Relaxed structures from a DFT study of a free-standing (010) film of 6 cation layers cut from monoclinic (P21/c) ZrO2; bare

They can include metastable forms, forms that only their symmetry keeps from distorting, and reference structures, such as a clean host or a free molecule. Many lattices were held, and may come from another functional. Learned potentials proposed many of the starting structures, and made any amorphous part.

A film (24 O and 12 Zr atoms), relaxed in r2SCAN+rVV10:
36
Lattice="5.1297 0 0 0.84 5.2242 0 0 0 28.9" pbc="T T F"
O 2.581 0.01 7.023
O 0.442 2.6 7.029
Zr 1.522 1.311 8.076
Zr 4.495 3.911 8.072
O 0.025 0.012 8.858
O 3.003 2.602 8.896
O 3.472 5.195 9.629
O 5.562 2.703 9.669
Zr 4.063 1.253 10.47
Zr 1.904 3.963 10.496
O 0.615 0.586 11.401
O 3.216 2.744 11.627
O 3.173 0.223 12.136
O 0.872 3.37 12.199
Zr 1.725 1.57 12.934
Zr 4.369 3.825 13.368
O 5.104 1.825 13.998
O 2.749 2.799 14.361
O 2.329 0.187 14.54
O 5.525 4.437 14.902
Zr 3.949 1.213 15.532
Zr 2.146 4.183 15.966
O 0.452 0.759 16.701
O 3.593 2.836 16.764
O 2.797 0.132 17.273
O 1.035 3.198 17.499
Zr 1.485 1.351 18.404
Zr 4.483 3.866 18.43
O 5.143 0.092 19.231
O 3.053 2.584 19.271
O 0.446 2.625 20.042
O 3.425 5.215 20.004
Zr 4.076 1.3 20.829
Zr 1.943 3.923 20.824
O 3.003 2.624 21.877
O 0.864 5.214 21.871
